Relaxed crystal structures

Cs4ZnSe3 (P21/m), relaxed in r2SCAN+rVV10:
{"group": "P2_1/m", "cell": {"a": 9.15, "b": 5.111, "c": 14.128, "beta": 97.26}, "sites": [["Cs", "2e", 0.011, 0.25, 0.1357], ["Cs", "2e", 0.3574, 0.25, 0.4275], ["Cs", "2e", 0.5325, 0.25, 0.1237], ["Cs", "2e", 0.8414, 0.25, 0.3883], ["Zn", "2e", 0.6964, 0.25, 0.7579], ["Se", "2e", 0.444, 0.25, 0.6852], ["Se", "2e", 0.7456, 0.25, 0.926], ["Se", "2e", 0.8957, 0.25, 0.6619]]}

ZnAlSe2 (P-3m1), relaxed in r2SCAN+rVV10:
{"group": "P-3m1", "cell": {"a": 3.859, "c": 14.779}, "sites": [["Zn", "2c", 0, 0, 0.0796], ["Se", "2d", "1/3", "2/3", 0.159], ["Al", "2d", "1/3", "2/3", 0.3152], ["Se", "2d", "1/3", "2/3", 0.6134]]}

Zn4Be12Se15 (I-43m), relaxed in r2SCAN+rVV10:
{"group": "I-43m", "cell": {"a": 10.325}, "sites": [["Zn", "8c", 0.0988, 0.0988, 0.0988], ["Be", "24g", 0.3716, 0.3716, 0.1223], ["Se", "24g", 0.2505, 0.2505, -0.0082], ["Se", "6b", 0, 0.5, 0.5]]}

Cs2ZnSe2 (I4/mmm), relaxed in r2SCAN+rVV10:
{"group": "I4/mmm", "cell": {"a": 5.19, "c": 16.494}, "sites": [["Zn", "2a", 0, 0, 0], ["Se", "4e", 0, 0, 0.1345], ["Cs", "4e", 0, 0, 0.3501]]}

Cs2ZnSe2 (C2/m), relaxed in r2SCAN+rVV10:
{"group": "I2/m", "cell": {"a": 5.162, "b": 5.257, "c": 16.085, "beta": 97.67}, "sites": [["Zn", "2a", 0, 0, 0], ["Se", "4i", 0.9074, 0, 0.1307], ["Cs", "4i", 0.927, 0, 0.6464]]}

K4ZnSe3 (P21/m), relaxed in r2SCAN+rVV10:
{"group": "P2_1/m", "cell": {"a": 8.754, "b": 4.687, "c": 12.957, "beta": 98.41}, "sites": [["K", "2e", 0.0308, 0.25, 0.132], ["K", "2e", 0.357, 0.25, 0.4232], ["K", "2e", 0.5256, 0.25, 0.126], ["K", "2e", 0.8471, 0.25, 0.3871], ["Zn", "2e", 0.6927, 0.25, 0.7603], ["Se", "2e", 0.43, 0.25, 0.6775], ["Se", "2e", 0.7425, 0.25, 0.9433], ["Se", "2e", 0.8993, 0.25, 0.6585]]}

Cs4ZnSe4 (P21/m), relaxed in r2SCAN+rVV10:
{"group": "P2_1/m", "cell": {"a": 9.326, "b": 5.226, "c": 14.753, "beta": 98.22}, "sites": [["Cs", "2e", 0.0358, 0.25, 0.1033], ["Cs", "2e", 0.3099, 0.25, 0.4285], ["Cs", "2e", 0.5573, 0.25, 0.132], ["Cs", "2e", 0.8071, 0.25, 0.3641], ["Zn", "2e", 0.6945, 0.25, 0.7689], ["Se", "2e", 0.4941, 0.25, 0.6537], ["Se", "2e", 0.7108, 0.25, 0.9259], ["Se", "2e", 0.9152, 0.25, 0.6897], ["Se", "2e", 0.1408, 0.25, 0.7899]]}

Cs4ZnSe4 (P21212), relaxed in r2SCAN+rVV10:
{"group": "P2_12_12", "cell": {"a": 8.227, "b": 10.643, "c": 8.535}, "sites": [["Zn", "2a", 0, 0, 0.1584], ["Se", "4c", 0.2406, 0.9239, 0.0407], ["Se", "4c", 0.0716, 0.0978, 0.4413], ["Cs", "4c", 0.4123, 0.2023, 0.2321], ["Cs", "4c", 0.8667, 0.3498, 0.2366]]}

Cs4ZnSe3 (P21/m), relaxed in r2SCAN:
{"group": "P2_1/m", "cell": {"a": 9.302, "b": 5.201, "c": 14.228, "beta": 97.56}, "sites": [["Cs", "2e", 0.0183, 0.25, 0.1333], ["Cs", "2e", 0.3572, 0.25, 0.4261], ["Cs", "2e", 0.5299, 0.25, 0.1241], ["Cs", "2e", 0.8429, 0.25, 0.386], ["Zn", "2e", 0.6955, 0.25, 0.7578], ["Se", "2e", 0.4464, 0.25, 0.6844], ["Se", "2e", 0.743, 0.25, 0.9258], ["Se", "2e", 0.8928, 0.25, 0.6632]]}

Cs4ZnSe3 (P213), relaxed in r2SCAN+rVV10:
{"group": "P2_13", "cell": {"a": 10.76}, "sites": [["Zn", "4a", 0.2127, 0.2127, 0.2127], ["Se", "12b", 0.3589, 0.048, 0.2373], ["Cs", "4a", 0.0363, 0.0363, 0.0363], ["Cs", "4a", 0.3858, 0.3858, 0.3858], ["Cs", "4a", 0.5928, 0.5928, 0.5928], ["Cs", "4a", 0.8044, 0.8044, 0.8044]]}

Cs4ZnSe3 (Pnma), relaxed in r2SCAN+rVV10:
{"group": "Pnma", "cell": {"a": 28.093, "b": 5.109, "c": 9.147}, "sites": [["Zn", "4c", 0.1289, 0.25, 0.1442], ["Se", "4c", 0.0915, 0.25, 0.9077], ["Se", "4c", 0.2129, 0.25, 0.1566], ["Se", "4c", 0.0822, 0.25, 0.3648], ["Cs", "4c", 0.1831, 0.75, 0.4154], ["Cs", "4c", 0.0365, 0.75, 0.13], ["Cs", "4c", 0.187, 0.75, 0.8912], ["Cs", "4c", 0.0557, 0.75, 0.6364]]}

Cs4ZnSe3 (P-1), relaxed in r2SCAN+rVV10:
{"group": "P-1", "cell": {"a": 8.475, "b": 8.579, "c": 10.672, "alpha": 68.79, "beta": 77.78, "gamma": 67.36}, "sites": [["Cs", "2i", 0.1323, 0.3041, 0.1285], ["Cs", "2i", 0.2409, 0.9985, 0.5994], ["Cs", "2i", 0.2906, 0.5358, 0.4219], ["Cs", "2i", 0.3231, 0.8233, 0.0019], ["Zn", "2i", 0.3086, 0.3099, 0.7709], ["Se", "2i", 0.036, 0.2814, 0.8], ["Se", "2i", 0.3324, 0.5588, 0.8025], ["Se", "2i", 0.4429, 0.9047, 0.2964]]}
